Relaxed structures: F-43m GaAs(110) on F-43m BP(110)

2 cells of GaAs(110) on 3 of BP(110), with [001] along [1-1-2]; the film is strained by −1.9% and −1.9% in the plane and +1.2% along its normal. The learned potential PET-MAD placed the film on the substrate, for up to three pairs of terminations. DFT then relaxed up to 6 Å on each side of the interface, with the rest of the substrate held and the rest of the film rigid, and the same atoms of each slab alone.

The strained slab of F-43m GaAs(110) alone (24 As and 24 Ga atoms), relaxed in r2SCAN+rVV10:
48
Lattice="3.201 4.527 0 -6.4021 4.527 0 0 0 35.84" pbc="T T F"
As -0.47 4.809 6.539
As -3.671 7.073 6.539
Ga 1.82 4.654 7.234
Ga -1.381 6.917 7.234
Ga -1.129 3.876 8.729
Ga -4.33 6.139 8.729
As -0.353 1.58 8.851
As -3.554 3.843 8.851
As -0.371 4.95 10.82
As -3.572 7.214 10.82
Ga 2.05 4.978 10.87
Ga -1.151 7.242 10.87
As -0.357 1.576 12.867
As -3.558 3.84 12.867
Ga -1.144 3.86 12.867
Ga -4.345 6.123 12.867
As -0.357 4.972 14.888
Ga 2.057 4.991 14.889
As -3.558 7.235 14.888
Ga -1.144 7.255 14.889
As -0.357 1.576 16.91
As -3.558 3.84 16.91
Ga -1.144 3.86 16.91
Ga -4.345 6.123 16.91
As -0.357 4.972 18.931
Ga 2.057 4.991 18.931
As -3.558 7.235 18.931
Ga -1.144 7.255 18.931
As -0.357 1.576 20.952
As -3.558 3.84 20.952
Ga -1.144 3.86 20.952
Ga -4.345 6.123 20.952
As -0.357 4.972 22.973
Ga 2.057 4.991 22.973
As -3.558 7.235 22.973
Ga -1.144 7.255 22.973
As -0.371 1.554 25.012
As -3.572 3.817 25.012
Ga -1.152 3.845 24.972
Ga -4.353 6.109 24.972
As -0.354 4.971 26.987
As -3.555 7.234 26.987
Ga 2.068 5 27.104
Ga -1.133 7.264 27.104
Ga -1.385 3.521 28.608
Ga -4.586 5.784 28.608
As -0.477 1.409 29.293
As -3.678 3.673 29.293
